Relaxed structures: Cmcm CrB(010) on I4/mmm TiAl3(001)

9 cells of CrB(010) on 5 of TiAl3(001), with [100] along [120]; the film is strained by −1.9% and −2.1% in the plane and +1.1% along its normal. The learned potential PET-MAD placed the film on the substrate, for up to three pairs of terminations. DFT then relaxed up to 6 Å on each side of the interface, with the rest of the substrate held and the rest of the film rigid, and the same atoms of each slab alone.

The interface (45 Al, 54 B, 54 Cr and 15 Ti atoms), relaxed in r2SCAN+rVV10:
168
Lattice="3.8156 7.6313 0 -7.6313 3.8156 0 0 0 35.84" pbc="T T F"
Al -3.816 1.908 6.63
Al 0 1.908 6.63
Al -5.726 3.818 6.63
Al -1.91 3.818 6.63
Al 1.906 3.818 6.63
Al -3.816 5.724 6.63
Al 0 5.724 6.63
Al -1.91 7.633 6.63
Al 1.906 7.633 6.63
Al -3.816 9.539 6.63
Al -1.908 1.907 8.728
Ti -7.63 3.814 8.669
Ti -3.815 3.814 8.669
Ti 0.001 3.814 8.669
Al -5.724 5.723 8.728
Al -1.908 5.723 8.728
Al 1.907 5.723 8.728
Ti -3.815 7.63 8.669
Ti 0.001 7.63 8.669
Al -1.908 9.539 8.728
Al -3.816 1.907 10.815
Al 0 1.907 10.815
Al -5.724 3.816 10.815
Al -1.909 3.816 10.815
Al 1.907 3.816 10.815
Al -3.816 5.723 10.815
Al 0 5.723 10.815
Al -1.909 7.632 10.815
Al 1.907 7.632 10.815
Al -3.816 9.538 10.815
Ti -1.909 1.907 12.904
Al -3.816 3.832 12.912
Al 0.018 3.814 12.914
Ti -5.718 5.715 12.942
Ti -1.904 5.728 12.943
Ti 1.902 5.716 12.943
Al -0.021 7.63 12.912
Ti -1.915 9.545 12.941
Al -3.817 11.428 12.911
Al -3.817 7.629 13.01
Al 0.072 1.843 14.924
Al -3.893 1.966 14.924
Al -1.845 3.887 14.925
Al 1.843 7.556 14.919
Al -5.724 3.814 15.002
Al -0.002 5.723 15.012
Al 1.888 3.794 15.148
Al -3.795 5.71 15.147
Al -1.894 7.648 15.146
Al -3.84 9.548 15.145
Al -1.912 1.901 16.469
Ti 0.087 3.049 17.422
Ti -3.05 3.921 17.42
Ti 3.033 7.509 17.423
Ti -3.822 7.626 17.371
Ti -0.098 8.381 17.42
Al -5.354 5.168 17.527
Al 1.347 5.342 17.532
Al -1.363 6.087 17.529
Al -2.291 10.079 17.527
Cr -1.915 1.899 19.135
Cr -4.461 3.182 19.276
Cr -7.001 4.431 19.276
Cr -0.63 4.447 19.284
Cr -3.217 5.717 19.275
Cr -5.726 7.009 19.275
Cr 0.615 6.983 19.284
Cr -1.92 8.235 19.274
Cr -4.43 9.528 19.275
B -0.011 2.528 19.831
B -2.552 3.799 19.83
B 2.537 7.63 19.831
B -0.003 8.901 19.83
B -5.095 5.091 19.902
B 1.275 5.081 19.908
B -1.29 6.348 19.907
B -3.823 7.622 19.864
B -2.551 10.153 19.902
B -1.287 3.158 20.852
B -3.822 4.437 20.894
B -6.376 5.721 20.894
B -0.008 5.715 20.916
B -2.56 6.981 20.913
B -5.086 8.264 20.913
B 1.272 8.271 20.852
B -1.27 9.523 20.893
B -3.824 10.808 20.895
Cr -0.653 1.271 21.53
Cr -3.177 2.527 21.53
Cr -5.731 3.807 21.568
Cr 0.623 3.804 21.557
Cr -1.918 5.067 21.551
Cr -4.464 6.35 21.56
Cr 1.903 6.362 21.552
Cr -0.638 7.625 21.556
Cr -3.182 8.895 21.56
Cr -1.28 3.168 23.163
Cr -3.824 4.442 23.17
Cr -6.369 5.712 23.171
Cr -0.008 5.715 23.168
Cr -2.546 6.986 23.174
Cr -5.1 8.258 23.174
Cr 1.265 8.261 23.163
Cr -1.277 9.533 23.171
Cr -3.822 10.803 23.17
B -0.643 1.263 23.818
B -3.187 2.535 23.818
B -5.731 3.807 23.818
B 0.628 3.807 23.818
B -1.915 5.078 23.818
B -4.459 6.35 23.818
B 1.9 6.35 23.818
B -0.643 7.622 23.818
B -3.187 8.894 23.818
B -1.916 1.899 24.84
B -4.459 3.171 24.84
B -7.003 4.443 24.84
B -0.644 4.443 24.84
B -3.187 5.714 24.84
B -5.731 6.986 24.84
B 0.628 6.986 24.84
B -1.916 8.258 24.84
B -4.459 9.53 24.84
Cr -0.008 2.535 25.477
Cr -2.551 3.807 25.477
Cr -5.095 5.079 25.477
Cr 1.264 5.079 25.477
Cr -1.28 6.351 25.477
Cr -3.823 7.623 25.477
Cr 2.536 7.623 25.477
Cr -0.008 8.895 25.477
Cr -2.551 10.167 25.477
Cr -1.915 1.9 27.083
Cr -4.459 3.172 27.083
Cr -7.003 4.444 27.083
Cr -0.643 4.444 27.083
Cr -3.187 5.716 27.083
Cr -5.731 6.987 27.083
Cr 0.629 6.987 27.083
Cr -1.915 8.259 27.083
Cr -4.459 9.531 27.083
B -0.008 2.535 27.751
B -2.551 3.807 27.751
B -5.095 5.079 27.751
B 1.264 5.079 27.751
B -1.28 6.351 27.751
B -3.823 7.622 27.751
B 2.536 7.622 27.751
B -0.008 8.894 27.751
B -2.551 10.166 27.751
B -1.28 3.17 28.842
B -3.824 4.441 28.842
B -6.368 5.713 28.842
B -0.008 5.713 28.842
B -2.552 6.985 28.842
B -5.096 8.257 28.842
B 1.264 8.257 28.842
B -1.28 9.529 28.842
B -3.824 10.801 28.842
Cr -0.645 1.263 29.29
Cr -3.189 2.535 29.29
Cr -5.732 3.807 29.29
Cr 0.627 3.807 29.29
Cr -1.917 5.078 29.29
Cr -4.46 6.35 29.29
Cr 1.899 6.35 29.29
Cr -0.645 7.622 29.29
Cr -3.189 8.894 29.29

The strained slab of Cmcm CrB(010) alone (54 B and 54 Cr atoms), relaxed in r2SCAN+rVV10:
108
Lattice="3.8156 7.6313 0 -7.6313 3.8156 0 0 0 23.04" pbc="T T F"
Cr -1.916 1.895 6.552
Cr -4.46 3.167 6.552
Cr -7.003 4.439 6.552
Cr -0.644 4.439 6.552
Cr -3.188 5.711 6.552
Cr -5.731 6.983 6.552
Cr 0.628 6.983 6.552
Cr -1.916 8.255 6.552
Cr -4.46 9.526 6.552
B -0.008 2.531 6.992
B -2.552 3.803 6.992
B -5.096 5.075 6.992
B 1.264 5.075 6.992
B -1.28 6.347 6.992
B -3.824 7.619 6.992
B 2.536 7.619 6.992
B -0.008 8.89 6.992
B -2.552 10.162 6.992
B -1.28 3.167 8.064
B -3.824 4.439 8.065
B -6.368 5.711 8.065
B -0.008 5.711 8.065
B -2.552 6.983 8.065
B -5.096 8.254 8.065
B 1.264 8.255 8.065
B -1.28 9.526 8.065
B -3.824 10.798 8.065
Cr -0.644 1.259 8.754
Cr -3.188 2.531 8.754
Cr -5.731 3.803 8.754
Cr 0.628 3.803 8.754
Cr -1.916 5.075 8.754
Cr -4.46 6.347 8.754
Cr 1.9 6.347 8.754
Cr -0.644 7.619 8.754
Cr -3.188 8.89 8.754
Cr -1.28 3.167 10.355
Cr -3.824 4.439 10.355
Cr -6.367 5.711 10.355
Cr -0.008 5.711 10.355
Cr -2.552 6.983 10.355
Cr -5.096 8.254 10.355
Cr 1.264 8.254 10.355
Cr -1.28 9.526 10.355
Cr -3.824 10.798 10.355
B -0.644 1.259 11.01
B -3.188 2.531 11.01
B -5.731 3.803 11.01
B 0.628 3.803 11.01
B -1.916 5.075 11.01
B -4.46 6.347 11.01
B 1.9 6.347 11.01
B -0.644 7.619 11.01
B -3.188 8.89 11.01
B -1.916 1.895 12.032
B -4.46 3.167 12.032
B -7.004 4.439 12.032
B -0.644 4.439 12.032
B -3.188 5.711 12.032
B -5.732 6.983 12.032
B 0.628 6.983 12.032
B -1.916 8.255 12.032
B -4.46 9.526 12.032
Cr -0.008 2.532 12.669
Cr -2.552 3.804 12.669
Cr -5.096 5.075 12.669
Cr 1.264 5.075 12.669
Cr -1.28 6.347 12.669
Cr -3.824 7.619 12.669
Cr 2.536 7.619 12.669
Cr -0.008 8.891 12.669
Cr -2.552 10.163 12.669
Cr -1.916 1.896 14.276
Cr -4.459 3.168 14.276
Cr -7.003 4.44 14.276
Cr -0.644 4.44 14.276
Cr -3.188 5.712 14.276
Cr -5.731 6.984 14.276
Cr 0.628 6.984 14.276
Cr -1.916 8.256 14.276
Cr -4.459 9.527 14.276
B -0.008 2.531 14.943
B -2.552 3.803 14.943
B -5.096 5.075 14.943
B 1.264 5.075 14.943
B -1.28 6.347 14.943
B -3.824 7.619 14.943
B 2.536 7.619 14.943
B -0.008 8.891 14.943
B -2.552 10.162 14.943
B -1.28 3.166 16.034
B -3.824 4.438 16.034
B -6.368 5.71 16.034
B -0.009 5.71 16.034
B -2.552 6.981 16.034
B -5.096 8.253 16.034
B 1.263 8.253 16.034
B -1.281 9.525 16.034
B -3.824 10.797 16.034
Cr -0.645 1.259 16.482
Cr -3.189 2.531 16.482
Cr -5.733 3.803 16.482
Cr 0.627 3.803 16.482
Cr -1.917 5.075 16.482
Cr -4.461 6.347 16.482
Cr 1.898 6.347 16.482
Cr -0.645 7.618 16.482
Cr -3.189 8.89 16.482

The interface (45 Al, 54 B, 54 Cr and 15 Ti atoms), relaxed in r2SCAN+rVV10:
168
Lattice="3.8156 7.6313 0 -7.6313 3.8156 0 0 0 35.84" pbc="T T F"
Al -3.818 3.811 6.599
Al -0.002 3.811 6.599
Al -3.818 7.626 6.599
Al -0.002 7.627 6.599
Al 3.814 7.626 6.599
Ti -1.91 1.902 6.704
Ti -5.726 5.718 6.704
Ti -1.91 5.718 6.704
Ti 1.906 5.718 6.704
Ti -1.91 9.534 6.704
Al -3.817 1.909 8.749
Al -0.001 1.909 8.749
Al -5.727 3.814 8.749
Al -1.912 3.814 8.749
Al 1.904 3.814 8.749
Al -3.817 5.724 8.749
Al -0.001 5.724 8.749
Al -1.912 7.63 8.749
Al 1.904 7.63 8.749
Al -3.817 9.54 8.749
Al -1.909 1.908 10.887
Al -5.725 5.723 10.887
Al -1.909 5.723 10.887
Al 1.906 5.723 10.887
Al -1.909 9.539 10.887
Ti 0 0 10.951
Ti -3.816 3.816 10.951
Ti 0 3.816 10.951
Ti -3.816 7.631 10.951
Ti 0 7.631 10.951
Al 0.004 1.949 13.031
Al -5.722 3.817 12.982
Al 1.897 3.832 13.05
Al -3.785 5.721 13.026
Al -3.842 9.547 13.028
Al -0.001 9.502 13.032
Al -1.867 3.812 13.065
Al 0.001 5.726 13.108
Al -1.894 7.621 13.052
Al 1.87 7.639 13.065
Al -0.006 0.078 14.946
Al -3.802 3.748 14.945
Ti -5.612 5.768 15.076
Al -3.813 7.634 15.078
Ti -2.015 9.503 15.086
Ti -1.904 1.914 15.219
Al 0.116 3.799 15.296
Ti -1.906 5.592 15.325
Ti 1.917 5.864 15.32
Al -0.106 7.658 15.302
Al -5.716 3.827 16.663
Al 0.013 5.734 17.528
Al -2.448 7.169 17.532
Al -5.153 8.122 17.536
Al -1.348 3.27 17.573
Al -3.649 4.758 17.567
Al -6.565 5.913 17.596
Al 1.372 8.201 17.575
Al -1.032 9.379 17.594
Al -3.964 10.532 17.567
Cr -5.709 3.83 19.214
Cr -0.638 1.28 19.309
Cr -3.15 2.563 19.31
Cr 0.628 3.832 19.339
Cr -1.886 5.13 19.282
Cr 1.913 6.345 19.284
Cr -4.439 6.407 19.33
Cr -0.6 7.642 19.338
Cr -3.164 8.884 19.328
B -1.264 3.198 19.92
B -3.804 4.476 19.9
B -6.35 5.73 19.902
B 0.014 5.737 19.924
B -2.521 7.011 19.93
B -5.082 8.28 19.931
B 1.292 8.277 19.921
B -1.253 9.561 19.901
B -3.799 10.816 19.9
B 0.009 2.55 20.927
B -2.533 3.838 20.919
B -5.081 5.093 20.904
B 1.284 5.101 20.944
B -1.256 6.374 20.943
B -3.801 7.646 20.942
B 2.562 7.637 20.919
B 0.019 8.926 20.927
B -2.522 10.198 20.904
Cr -1.894 1.922 21.589
Cr -4.439 3.2 21.58
Cr -6.979 4.46 21.58
Cr -0.629 4.467 21.592
Cr -3.169 5.735 21.587
Cr -5.714 7.001 21.592
Cr 0.657 7.008 21.592
Cr -1.888 8.29 21.591
Cr -4.434 9.557 21.587
Cr 0.015 2.557 23.204
Cr -2.531 3.826 23.202
Cr -5.073 5.1 23.198
Cr 1.286 5.102 23.207
Cr -1.258 6.374 23.207
Cr -3.801 7.646 23.205
Cr 2.559 7.65 23.202
Cr 0.014 8.918 23.204
Cr -2.529 10.191 23.198
B -1.893 1.922 23.854
B -4.437 3.194 23.854
B -6.981 4.466 23.854
B -0.622 4.466 23.854
B -3.165 5.738 23.854
B -5.709 7.01 23.854
B 0.65 7.01 23.854
B -1.893 8.282 23.854
B -4.437 9.553 23.854
B -0.622 1.286 24.876
B -3.166 2.558 24.876
B -5.709 3.83 24.876
B 0.65 3.83 24.876
B -1.894 5.102 24.876
B -4.437 6.374 24.876
B 1.922 6.374 24.876
B -0.622 7.646 24.876
B -3.166 8.918 24.876
Cr -1.258 3.195 25.513
Cr -3.801 4.467 25.513
Cr -6.345 5.738 25.513
Cr 0.014 5.738 25.513
Cr -2.53 7.01 25.513
Cr -5.073 8.282 25.513
Cr 1.286 8.282 25.513
Cr -1.258 9.554 25.513
Cr -3.801 10.826 25.513
Cr -0.621 1.287 27.12
Cr -3.165 2.559 27.12
Cr -5.709 3.831 27.12
Cr 0.65 3.831 27.12
Cr -1.893 5.103 27.12
Cr -4.437 6.375 27.12
Cr 1.922 6.375 27.12
Cr -0.621 7.647 27.12
Cr -3.165 8.919 27.12
B -1.258 3.194 27.787
B -3.801 4.466 27.787
B -6.345 5.738 27.787
B 0.014 5.738 27.787
B -2.529 7.01 27.787
B -5.073 8.282 27.787
B 1.286 8.282 27.787
B -1.258 9.554 27.787
B -3.801 10.825 27.787
B 0.014 2.557 28.878
B -2.53 3.829 28.878
B -5.074 5.101 28.878
B 1.286 5.101 28.878
B -1.258 6.373 28.878
B -3.802 7.645 28.878
B 2.558 7.645 28.878
B 0.014 8.916 28.878
B -2.53 10.188 28.878
Cr -1.895 1.922 29.326
Cr -4.439 3.194 29.326
Cr -6.982 4.466 29.326
Cr -0.623 4.466 29.326
Cr -3.167 5.738 29.326
Cr -5.71 7.01 29.326
Cr 0.649 7.01 29.326
Cr -1.895 8.281 29.326
Cr -4.439 9.553 29.326

The interface (45 Al, 54 B, 54 Cr and 15 Ti atoms), relaxed in r2SCAN+rVV10:
168
Lattice="3.8156 7.6313 0 -7.6313 3.8156 0 0 0 36" pbc="T T F"
Al -3.816 1.908 6.579
Al 0 1.908 6.579
Al -5.726 3.818 6.579
Al -1.91 3.818 6.579
Al 1.906 3.818 6.579
Al -3.816 5.724 6.579
Al 0 5.724 6.579
Al -1.91 7.633 6.579
Al 1.906 7.633 6.579
Al -3.816 9.539 6.579
Ti -7.63 3.814 8.619
Ti -3.815 3.814 8.619
Ti 0.001 3.814 8.619
Ti -3.815 7.63 8.619
Ti 0.001 7.63 8.619
Al -1.908 1.907 8.677
Al -5.724 5.723 8.677
Al -1.908 5.723 8.677
Al 1.907 5.723 8.677
Al -1.908 9.539 8.677
Al -3.816 1.907 10.764
Al 0 1.907 10.764
Al -5.724 3.816 10.764
Al -1.909 3.816 10.764
Al 1.907 3.816 10.764
Al -3.816 5.723 10.764
Al 0 5.723 10.764
Al -1.909 7.632 10.764
Al 1.907 7.632 10.764
Al -3.816 9.538 10.764
Al -0.005 0.003 12.889
Ti -1.911 1.911 12.891
Al -3.817 3.822 12.886
Al -0.004 3.819 12.888
Ti -5.729 5.725 12.89
Ti -1.911 5.735 12.888
Ti 1.899 5.729 12.892
Al -3.824 7.638 12.881
Al 0 7.638 12.907
Ti -1.906 9.544 12.886
Al -3.807 1.924 14.99
Al 0.004 1.909 14.999
Al -5.727 3.83 14.995
Al -1.908 3.827 15.003
Al 1.893 3.813 15
Al -3.837 5.737 14.994
Al -0.004 5.735 14.995
Al 1.908 7.639 15.004
Al -1.92 7.652 14.98
Al -3.838 9.541 14.997
Al -2.003 5.733 17.048
Al -1.944 9.618 17.023
Al -1.808 1.966 17.098
Ti -0.038 3.924 17.137
Al 1.927 5.628 17.124
Al -5.738 5.727 17.148
Ti -3.751 7.663 17.127
Ti -3.807 3.749 17.155
Ti 3.723 7.602 17.157
Ti 0.014 7.658 17.292
B 0.529 5.819 18.849
B -1.962 7.108 18.82
B -0.68 9.587 18.84
B 1.804 8.306 18.869
B -0.749 3.256 19.1
B -3.243 4.525 19.125
B -4.535 8.39 19.066
B -3.276 10.879 19.167
B -5.805 5.808 19.26
Cr -0.088 1.38 19.411
Cr -5.197 3.897 19.402
Cr 1.219 3.899 19.409
Cr -3.89 6.421 19.404
Cr -2.654 2.598 19.485
Cr -1.335 5.17 19.465
Cr 2.438 6.471 19.513
Cr -2.624 8.976 19.451
Cr -0.086 7.704 19.635
Cr 0.554 5.807 21.128
Cr -2 7.077 21.113
Cr 1.821 8.35 21.135
Cr -0.731 9.621 21.12
Cr -0.716 3.265 21.179
Cr -3.273 4.53 21.182
Cr -5.81 5.804 21.242
Cr -4.533 8.347 21.171
Cr -3.27 10.897 21.204
B -0.085 1.358 21.782
B -2.632 2.63 21.778
B -5.176 3.899 21.781
B 1.19 3.898 21.777
B -1.359 5.168 21.77
B -3.903 6.44 21.776
B 2.46 6.441 21.785
B -0.09 7.713 21.809
B -2.636 8.983 21.768
B -1.359 1.991 22.805
B -3.905 3.26 22.805
B -6.448 4.53 22.829
B -0.086 4.537 22.803
B -2.63 5.808 22.798
B -5.171 7.085 22.82
B 1.187 7.074 22.805
B -1.368 8.352 22.797
B -3.902 9.618 22.813
Cr -0.726 6.443 23.442
Cr 0.548 8.984 23.441
Cr 0.543 2.633 23.465
Cr -1.994 3.899 23.453
Cr -4.532 5.167 23.465
Cr 1.817 5.173 23.454
Cr -3.261 7.711 23.452
Cr 3.085 7.715 23.46
Cr -1.99 10.25 23.455
Cr -1.36 1.991 25.086
Cr -3.903 3.263 25.086
Cr -6.447 4.534 25.086
Cr -0.088 4.534 25.086
Cr -2.632 5.806 25.086
Cr -5.175 7.078 25.086
Cr 1.184 7.078 25.086
Cr -1.36 8.35 25.086
Cr -3.903 9.622 25.086
B 0.548 2.626 25.715
B -1.996 3.898 25.715
B -4.539 5.17 25.715
B 1.82 5.17 25.715
B -0.724 6.442 25.715
B -3.267 7.714 25.715
B 3.092 7.714 25.715
B 0.548 8.986 25.715
B -1.996 10.258 25.715
B -0.724 3.262 26.77
B -3.268 4.534 26.77
B -5.811 5.806 26.77
B 0.548 5.806 26.77
B -1.996 7.077 26.77
B -4.539 8.349 26.77
B 1.82 8.349 26.77
B -0.724 9.621 26.77
B -3.268 10.893 26.77
Cr -0.088 1.354 27.348
Cr -2.632 2.626 27.348
Cr -5.176 3.898 27.348
Cr 1.184 3.898 27.348
Cr -1.36 5.17 27.348
Cr -3.904 6.441 27.348
Cr 2.455 6.441 27.348
Cr -0.088 7.713 27.348
Cr -2.632 8.985 27.348
Cr -0.721 3.263 29.051
Cr -3.265 4.535 29.051
Cr -5.809 5.806 29.051
Cr 0.55 5.806 29.051
Cr -1.993 7.078 29.051
Cr -4.537 8.35 29.051
Cr 1.822 8.35 29.051
Cr -0.721 9.622 29.051
Cr -3.265 10.894 29.051
B -0.086 1.354 29.453
B -2.629 2.626 29.453
B -5.173 3.898 29.453
B 1.186 3.898 29.453
B -1.357 5.17 29.453
B -3.901 6.442 29.453
B 2.458 6.442 29.453
B -0.086 7.713 29.453
B -2.629 8.985 29.453

The strained slab of Cmcm CrB(010) alone (54 B and 54 Cr atoms), relaxed in r2SCAN+rVV10:
108
Lattice="3.8156 7.6313 0 -7.6313 3.8156 0 0 0 24" pbc="T T F"
B -0.734 3.282 6.752
B -3.278 4.554 6.752
B -5.822 5.826 6.752
B 0.538 5.826 6.752
B -2.006 7.098 6.752
B -4.55 8.37 6.752
B 1.809 8.37 6.752
B -0.734 9.642 6.752
B -3.278 10.913 6.752
Cr -0.098 1.374 7.215
Cr -2.642 2.646 7.215
Cr -5.186 3.918 7.215
Cr 1.174 3.918 7.215
Cr -1.37 5.19 7.215
Cr -3.914 6.462 7.215
Cr 2.446 6.462 7.215
Cr -0.098 7.734 7.215
Cr -2.642 9.006 7.215
Cr -0.735 3.282 8.888
Cr -3.278 4.554 8.888
Cr -5.822 5.826 8.887
Cr 0.537 5.826 8.887
Cr -2.006 7.098 8.888
Cr -4.55 8.37 8.888
Cr 1.809 8.37 8.888
Cr -0.735 9.642 8.888
Cr -3.278 10.913 8.888
B -0.099 1.375 9.508
B -2.642 2.646 9.508
B -5.186 3.918 9.508
B 1.173 3.918 9.508
B -1.37 5.19 9.508
B -3.914 6.462 9.508
B 2.445 6.462 9.508
B -0.099 7.734 9.508
B -2.642 9.006 9.508
B -1.37 2.01 10.537
B -3.914 3.282 10.537
B -6.458 4.554 10.537
B -0.099 4.554 10.537
B -2.642 5.826 10.537
B -5.186 7.098 10.537
B 1.173 7.098 10.537
B -1.37 8.37 10.537
B -3.914 9.642 10.537
Cr 0.537 2.646 11.174
Cr -2.006 3.918 11.174
Cr -4.55 5.19 11.174
Cr 1.809 5.19 11.174
Cr -0.735 6.462 11.174
Cr -3.278 7.734 11.174
Cr 3.081 7.734 11.174
Cr 0.537 9.006 11.174
Cr -2.006 10.278 11.174
Cr -1.37 2.011 12.812
Cr -3.914 3.282 12.812
Cr -6.458 4.554 12.812
Cr -0.099 4.554 12.812
Cr -2.642 5.826 12.812
Cr -5.186 7.098 12.812
Cr 1.173 7.098 12.812
Cr -1.37 8.37 12.812
Cr -3.914 9.642 12.812
B 0.537 2.646 13.442
B -2.006 3.918 13.442
B -4.55 5.19 13.442
B 1.809 5.19 13.442
B -0.734 6.462 13.442
B -3.278 7.734 13.442
B 3.081 7.734 13.442
B 0.537 9.006 13.442
B -2.006 10.278 13.442
B -0.735 3.282 14.497
B -3.278 4.554 14.497
B -5.822 5.826 14.497
B 0.537 5.826 14.497
B -2.006 7.097 14.497
B -4.55 8.369 14.497
B 1.809 8.369 14.497
B -0.735 9.641 14.497
B -3.278 10.913 14.497
Cr -0.099 1.374 15.074
Cr -2.643 2.646 15.074
Cr -5.187 3.918 15.074
Cr 1.173 3.918 15.074
Cr -1.371 5.189 15.074
Cr -3.915 6.461 15.074
Cr 2.445 6.461 15.074
Cr -0.099 7.733 15.074
Cr -2.643 9.005 15.074
Cr -0.732 3.283 16.777
Cr -3.276 4.554 16.777
Cr -5.82 5.826 16.777
Cr 0.54 5.826 16.777
Cr -2.004 7.098 16.777
Cr -4.548 8.37 16.777
Cr 1.812 8.37 16.777
Cr -0.732 9.642 16.777
Cr -3.276 10.914 16.777
B -0.096 1.374 17.179
B -2.64 2.646 17.179
B -5.184 3.918 17.179
B 1.176 3.918 17.179
B -1.368 5.19 17.179
B -3.912 6.461 17.179
B 2.447 6.461 17.179
B -0.096 7.733 17.179
B -2.64 9.005 17.179
